Relaxed surfaces of NdCsTi2O6 (P4/mmm)

Miller indices refer to the conventional cell with roughly a = 3.8 Å, c = 11.1 Å. A slab's termination, or an adsorbate's site, needn't be the most stable one. Unless it was free, the lattice is the bulk crystal's, which may come from another functional.

A (001) slab (2 Cs, 2 Nd, 12 O and 4 Ti atoms), relaxed in r2SCAN:
20
Lattice="5.3953 0 0 0 5.3953 0 0 0 27.3439" pbc="T T F"
Cs 2.698 0 8.673
O 0 0 9.842
O 2.698 2.698 9.842
Ti 0 0 11.507
Ti 2.698 2.698 11.507
O 1.353 1.344 12.17
O 4.042 1.344 12.17
O 1.353 4.051 12.17
O 4.042 4.051 12.17
Nd 2.698 0 13.684
Nd 0 2.698 13.66
O 1.344 1.353 15.174
O 4.051 1.353 15.174
O 1.344 4.042 15.174
O 4.051 4.042 15.174
Ti 0 0 15.837
Ti 2.698 2.698 15.837
O 0 0 17.502
O 2.698 2.698 17.502
Cs 0 2.698 18.671

A (102) slab (4 Cs, 4 Nd, 24 O and 8 Ti atoms), relaxed in r2SCAN:
40
Lattice="3.8151 0 0 0 13.3576 0 0 0 27.4892" pbc="T T F"
O 1.908 10.248 8.153
O 0 6.78 8.418
O 0 3.699 8.451
Ti 0 10.65 8.734
Cs 1.908 1.507 9.03
Nd 1.908 7.876 9.018
Ti 0 5.084 9.382
O 0 12.152 9.461
O 1.908 5.573 9.803
O 0 9.29 9.982
O 0 4.5 11.375
O 1.908 8.064 11.413
O 0 1.514 11.504
Ti 0 8.592 11.895
Cs 1.908 12.39 12.086
Nd 1.908 5.721 12.172
Ti 0 2.866 12.494
O 1.908 3.388 12.89
O 0 9.934 12.883
O 0 6.991 13.039
O 0 2.291 14.451
O 1.908 5.894 14.6
O 0 12.705 14.607
Ti 0 6.416 14.995
Nd 1.908 3.561 15.317
Cs 1.908 10.249 15.404
Ti 0 0.689 15.594
O 0 7.767 15.985
O 1.908 1.217 16.076
O 0 4.781 16.114
O 0 13.349 17.507
O 1.908 3.708 17.686
O 0 10.487 18.028
Ti 0 4.198 18.107
Nd 1.908 1.405 18.471
Cs 1.908 7.775 18.46
Ti 0 11.989 18.755
O 0 5.583 19.038
O 0 2.501 19.071
O 1.908 12.391 19.336

A (100) slab (3 Cs, 3 Nd, 18 O and 6 Ti atoms), relaxed in r2SCAN:
30
Lattice="3.8151 0 0 0 10.9639 0 0 0 27.8252" pbc="T T F"
O 1.908 9.488 8.082
O 0 7.177 8.352
Ti 0 8.831 8.351
Nd 1.908 0.053 10.08
Cs 1.908 5.548 10.06
O 0 9.415 10.113
O 0 1.36 10.194
O 0 3.83 11.856
O 1.908 9.513 11.949
O 1.908 1.51 12.034
Ti 0 2.151 11.951
O 0 7.141 12.041
Ti 0 8.811 12.044
Nd 1.908 0 13.913
O 0 1.503 13.939
Cs 1.908 5.482 13.913
O 0 9.461 13.886
Ti 0 2.153 15.781
O 0 3.823 15.784
O 1.908 9.453 15.792
O 1.908 1.451 15.876
Ti 0 8.813 15.874
O 0 7.134 15.969
O 0 9.604 17.631
O 0 1.549 17.712
Nd 1.908 10.911 17.745
Cs 1.908 5.416 17.765
Ti 0 2.133 19.475
O 0 3.787 19.473
O 1.908 1.476 19.743

A (101) slab (6 Cs, 6 Nd, 36 O and 12 Ti atoms), relaxed in r2SCAN with the first 22 atoms held:
60
Lattice="7.6301 0 0 0 11.6087 0 0 0 27.1895" pbc="T T F"
Cs 1.908 3.297 11.793
Cs 5.723 3.297 11.793
O 1.908 10.519 12.286
O 5.723 10.519 12.286
Ti 0 11.146 12.505
Ti 3.815 11.146 12.505
O 0 1.111 13.052
O 3.815 1.111 13.052
O 0 7.057 13.101
O 3.815 7.057 13.101
Nd 1.908 8.474 13.595
Nd 5.723 8.474 13.595
O 0 4.229 14.137
O 3.815 4.229 14.137
O 0 9.892 14.088
O 3.815 9.892 14.088
Ti 0 5.803 14.685
Ti 3.815 5.803 14.685
O 1.908 6.43 14.903
O 5.723 6.43 14.903
Cs 1.908 2.043 15.396
Cs 5.723 2.043 15.396
Cs 1.908 4.607 8.371
O 1.908 0.074 8.478
O 5.723 0.118 8.506
Ti 0.011 0.639 8.953
Ti 3.804 0.639 8.953
O 0.088 2.252 9.324
O 3.727 2.252 9.324
O 0.005 8.424 9.646
O 3.81 8.424 9.646
Nd 1.908 9.662 9.985
Nd 5.723 9.652 9.978
O 0.083 5.508 10.483
O 3.732 5.508 10.483
O 0.002 11.222 10.501
O 3.813 11.222 10.501
Ti 0.006 7.077 11.069
Ti 3.809 7.077 11.069
O 1.908 7.694 11.33
O 5.723 7.665 11.317
O 1.908 9.284 15.872
O 5.723 9.254 15.859
Ti 3.821 9.871 16.121
Ti 7.624 9.871 16.121
O 3.818 5.727 16.688
O 7.628 5.727 16.688
O 3.898 11.441 16.707
O 7.547 11.441 16.707
Nd 1.908 7.297 17.212
Nd 5.723 7.287 17.204
O 3.82 8.525 17.544
O 7.625 8.525 17.544
O 3.903 3.088 17.865
O 7.542 3.088 17.865
Ti 3.826 4.701 18.237
Ti 7.619 4.701 18.237
O 1.908 5.222 18.684
O 5.723 5.266 18.712
Cs 5.723 0.733 18.818
